Relaxed structures: P-43m Cu3VS4(110) on R-3c TeO3(01-12)

2 cells of Cu3VS4(110) on 3 of TeO3(01-12), with [001] along [01-1-1]; the film is strained by −3.0% and −3.0% in the plane and +2.4% along its normal. The learned potential PET-MAD placed the film on the substrate, for up to three pairs of terminations. DFT then relaxed up to 6 Å on each side of the interface, with the rest of the substrate held and the rest of the film rigid, and the same atoms of each slab alone.

The interface (36 Cu, 108 O, 48 S, 36 Te and 12 V atoms), relaxed in r2SCAN+rVV10:
240
Lattice="0 5.1811 0 -14.6491 0 0 0 0 60.48" pbc="T T F"
O -12.841 4.127 7.545
O -7.958 4.127 7.545
O -3.075 4.127 7.545
O -11.181 2.418 8.716
O -6.298 2.418 8.716
O -1.415 2.418 8.716
O -10.513 5.045 8.818
O -5.63 5.045 8.818
O -0.747 5.045 8.818
Te -12.195 4.055 9.219
Te -7.312 4.055 9.219
Te -2.429 4.055 9.219
Te -9.78 1.45 9.568
Te -4.897 1.45 9.568
Te -0.014 1.45 9.568
O -13.001 0.573 9.853
O -8.118 0.573 9.853
O -3.235 0.573 9.853
O -13.738 3.06 9.948
O -8.855 3.06 9.948
O -3.972 3.06 9.948
O -11.514 3.898 11.086
O -6.631 3.898 11.086
O -1.748 3.898 11.086
O -10.563 1.294 11.252
O -5.68 1.294 11.252
O -0.796 1.294 11.252
O -13.081 2.102 12.428
O -8.198 2.102 12.428
O -3.315 2.102 12.428
O -13.793 4.711 12.411
O -8.91 4.711 12.411
O -4.027 4.711 12.411
Te -12.205 3.747 12.921
Te -7.322 3.747 12.921
Te -2.439 3.747 12.921
Te -14.645 1.151 13
Te -9.762 1.151 13
Te -4.879 1.151 13
O -11.33 0.186 13.476
O -6.447 0.186 13.476
O -1.564 0.186 13.476
O -10.644 2.777 13.476
O -5.761 2.777 13.476
O -0.878 2.777 13.476
O -13.963 1.013 14.751
O -9.08 1.013 14.751
O -4.197 1.013 14.751
O -12.894 3.604 14.751
O -8.011 3.604 14.751
O -3.128 3.604 14.751
O -11.33 1.84 16.026
O -6.447 1.84 16.026
O -1.564 1.84 16.026
O -10.644 4.431 16.026
O -5.761 4.431 16.026
O -0.878 4.431 16.026
Te -9.766 0.869 16.525
Te -4.883 0.869 16.525
Te 0 0.869 16.525
Te -12.208 3.459 16.525
Te -7.325 3.459 16.525
Te -2.442 3.459 16.525
O -13.772 2.487 17.024
O -8.889 2.487 17.024
O -4.005 2.487 17.024
O -13.085 5.078 17.024
O -8.202 5.078 17.024
O -3.319 5.078 17.024
O -10.453 0.724 18.299
O -5.57 0.724 18.299
O -0.687 0.724 18.299
O -11.521 3.314 18.299
O -6.638 3.314 18.299
O -1.755 3.314 18.299
O -13.085 1.551 19.574
O -8.202 1.551 19.574
O -3.319 1.551 19.574
O -13.772 4.141 19.574
O -8.889 4.141 19.574
O -4.005 4.141 19.574
Te -9.766 0.579 20.073
Te -4.883 0.579 20.073
Te 0 0.579 20.073
Te -12.208 3.17 20.073
Te -7.325 3.17 20.073
Te -2.442 3.17 20.073
O -10.644 2.198 20.572
O -5.761 2.198 20.572
O -0.878 2.198 20.572
O -11.33 4.788 20.572
O -6.447 4.788 20.572
O -1.564 4.788 20.572
O -13.963 0.434 21.847
O -9.08 0.434 21.847
O -4.197 0.434 21.847
O -12.894 3.025 21.847
O -8.011 3.025 21.847
O -3.128 3.025 21.847
O -11.33 1.261 23.122
O -6.447 1.261 23.122
O -1.564 1.261 23.122
O -10.644 3.852 23.122
O -5.761 3.852 23.122
O -0.878 3.852 23.122
Te -9.778 0.29 23.599
Te -4.878 0.287 23.642
Te -2.429 2.879 23.576
Te -14.644 0.291 23.657
Te -12.202 2.876 23.657
Te -7.335 2.884 23.664
O -13.801 1.935 24.098
O -8.898 1.912 24.133
O -13.072 4.518 24.11
O -8.184 4.53 24.105
O -3.965 1.894 24.183
O -3.318 4.469 24.167
O -10.522 0.179 25.326
O -1.616 2.751 25.31
O -0.719 0.179 25.446
O -11.551 2.75 25.449
O -5.482 0.131 25.483
O -6.657 2.737 25.489
O -13.024 0.837 26.463
O -13.884 3.445 26.512
O -8.987 3.538 26.476
O -8.086 0.762 26.579
O -3.143 0.915 26.841
O -3.878 3.465 26.916
Te -2.199 2.564 27.032
Te -9.762 5.152 27.038
Te -7.511 2.514 27.229
Te -14.476 5.075 27.199
Te -4.799 0.019 27.271
Te -12.277 2.478 27.252
O -10.444 1.625 27.594
O -11.268 4.226 27.699
O -0.801 1.542 27.822
O -1.482 4.122 27.792
O -5.622 1.599 27.889
O -6.191 4.121 27.938
O -13.837 4.954 28.941
O -9.085 5.074 29.005
O -4.186 4.962 29.211
Cu -5.306 2.936 29.431
Cu -12.211 4.383 29.775
S -2.72 0.14 29.904
S -10.295 0.33 29.994
S -12.208 2.91 31.543
S -4.848 2.741 31.559
Cu -3.043 1.404 31.679
S -1.255 2.784 31.743
S -8.587 3.011 31.724
V -3.018 4.009 31.687
V -10.398 4.161 31.731
Cu -10.286 1.583 31.812
S -3.128 0.07 33.509
Cu -4.975 3.962 33.527
S -10.48 0.203 33.575
Cu -12.288 3.987 33.573
S -14.118 0.106 33.744
S -6.746 0.153 33.744
Cu -1.296 3.944 33.676
Cu -8.624 4.099 33.697
Cu -14.047 1.452 35.549
S -12.247 2.803 35.529
S -4.92 2.811 35.525
V -6.733 4.065 35.55
Cu -6.726 1.475 35.566
S -8.55 2.805 35.564
S -1.228 2.763 35.595
V -14.072 4.045 35.559
S -14.054 0.127 37.37
S -6.729 0.127 37.37
Cu -12.223 4.005 37.486
Cu -8.561 4.002 37.484
Cu -4.898 4.005 37.486
Cu -1.237 4.002 37.484
S -10.391 0.127 37.603
S -3.066 0.127 37.603
Cu -10.383 1.465 39.422
Cu -3.058 1.465 39.422
S -12.199 2.799 39.419
S -8.577 2.801 39.421
S -4.875 2.799 39.419
S -1.252 2.801 39.421
V -10.39 4.06 39.421
V -3.066 4.06 39.421
S -10.392 0.127 41.239
S -3.067 0.127 41.239
Cu -12.223 4.002 41.353
Cu -8.561 4.005 41.355
Cu -4.899 4.002 41.353
Cu -1.236 4.005 41.355
S -14.053 0.127 41.472
S -6.728 0.127 41.472
Cu -14.045 1.465 43.291
Cu -6.72 1.465 43.291
S -12.239 2.801 43.29
S -8.537 2.799 43.289
S -4.915 2.801 43.29
S -1.213 2.799 43.289
V -14.053 4.06 43.29
V -6.728 4.06 43.29
S -14.054 0.127 45.109
S -6.729 0.127 45.109
Cu -12.223 4.005 45.225
Cu -8.561 4.002 45.223
Cu -4.898 4.005 45.225
Cu -1.237 4.002 45.223
S -10.391 0.127 45.342
S -3.066 0.127 45.342
Cu -10.383 1.465 47.161
Cu -3.058 1.465 47.161
S -12.199 2.799 47.158
S -8.577 2.801 47.16
S -4.875 2.799 47.158
S -1.252 2.801 47.16
V -10.39 4.06 47.16
V -3.066 4.06 47.16
S -10.391 0.125 48.972
S -3.067 0.125 48.972
Cu -12.214 3.961 49.111
Cu -8.538 4.019 49.085
Cu -4.889 3.961 49.111
Cu -1.214 4.019 49.085
S -14.021 0.127 49.263
S -6.697 0.127 49.263
S -8.598 2.766 50.978
S -1.274 2.766 50.978
Cu -14.078 1.45 51.102
Cu -6.754 1.45 51.102
S -12.267 2.814 51.072
S -4.942 2.814 51.072
V -14.024 4.04 51.067
V -6.699 4.04 51.067
Cu -8.698 4.29 52.531
Cu -1.373 4.29 52.531
S -14.119 0.093 52.911
S -6.794 0.093 52.911

The strained slab of P-43m Cu3VS4(110) alone (36 Cu, 48 S and 12 V atoms), relaxed in r2SCAN+rVV10:
96
Lattice="0 5.1811 0 -14.6491 0 0 0 0 38.4" pbc="T T F"
S -10.507 0.08 7.66
S -3.181 0.08 7.66
Cu -12.347 4.171 7.993
Cu -5.02 4.171 7.991
Cu -10.398 1.434 9.464
Cu -3.073 1.435 9.464
S -8.598 2.802 9.456
S -1.273 2.803 9.457
V -10.375 4.026 9.502
V -3.05 4.027 9.502
S -12.248 2.746 9.626
S -4.923 2.746 9.625
S -10.338 0.118 11.309
S -3.013 0.118 11.309
Cu -8.532 3.939 11.419
Cu -1.207 3.939 11.419
Cu -12.167 4.014 11.507
Cu -4.842 4.014 11.507
S -14.035 0.1 11.584
S -6.711 0.1 11.583
Cu -14.042 1.44 13.395
Cu -6.717 1.44 13.395
S -12.224 2.775 13.409
S -8.532 2.776 13.39
S -4.899 2.775 13.409
S -1.207 2.776 13.39
V -14.044 4.032 13.397
V -6.72 4.032 13.397
S -14.044 0.106 15.213
S -6.72 0.106 15.213
Cu -12.213 3.984 15.328
Cu -8.552 3.981 15.326
Cu -4.889 3.984 15.328
Cu -1.227 3.981 15.326
S -10.381 0.107 15.445
S -3.057 0.107 15.445
Cu -10.373 1.444 17.264
Cu -3.049 1.444 17.264
S -12.19 2.778 17.262
S -8.568 2.78 17.263
S -4.866 2.778 17.262
S -1.243 2.78 17.263
V -10.381 4.04 17.263
V -3.056 4.04 17.263
S -10.382 0.106 19.082
S -3.058 0.106 19.082
Cu -12.214 3.981 19.196
Cu -8.551 3.984 19.198
Cu -4.889 3.981 19.196
Cu -1.226 3.984 19.198
S -14.043 0.107 19.315
S -6.719 0.107 19.315
Cu -14.035 1.444 21.134
Cu -6.711 1.444 21.134
S -12.23 2.78 21.133
S -8.528 2.778 21.131
S -4.905 2.78 21.133
S -1.203 2.778 21.131
V -14.043 4.04 21.133
V -6.718 4.04 21.133
S -14.044 0.106 22.951
S -6.72 0.106 22.951
Cu -12.213 3.984 23.067
Cu -8.552 3.981 23.065
Cu -4.889 3.984 23.067
Cu -1.227 3.981 23.065
S -10.381 0.107 23.184
S -3.057 0.107 23.184
Cu -10.373 1.444 25.003
Cu -3.049 1.444 25.003
S -12.19 2.778 25.001
S -8.568 2.78 25.002
S -4.866 2.778 25.001
S -1.243 2.78 25.002
V -10.381 4.04 25.002
V -3.056 4.04 25.002
S -10.382 0.104 26.814
S -3.057 0.104 26.814
Cu -8.529 3.998 26.928
Cu -1.204 3.998 26.928
Cu -12.204 3.941 26.954
Cu -4.88 3.941 26.954
S -14.012 0.107 27.106
S -6.688 0.107 27.106
S -8.589 2.745 28.821
S -1.264 2.745 28.821
Cu -14.069 1.429 28.945
Cu -6.744 1.429 28.945
S -12.257 2.793 28.914
S -4.933 2.793 28.914
V -14.015 4.019 28.909
V -6.69 4.019 28.909
Cu -8.688 4.269 30.374
Cu -1.364 4.269 30.374
S -14.109 0.072 30.753
S -6.785 0.072 30.753
